Relaxed surfaces of Zr2S (P63/mmc)

Miller indices refer to the conventional cell with roughly a = 3.4 Å, c = 11.9 Å. A slab's termination, or an adsorbate's site, needn't be the most stable one. Unless it was free, the lattice is the bulk crystal's, which may come from another functional.

A (0001) slab (2 S and 4 Zr atoms), relaxed in r2SCAN:
6
Lattice="3.4458 0 0 -1.7229 2.9841 0 0 0 24.4732" pbc="T T F"
Zr 0 1.989 7.56
S 0 0 9.256
Zr 0 1.989 10.998
Zr 1.723 0.995 13.475
S 0 0 15.217
Zr 1.723 0.995 16.913
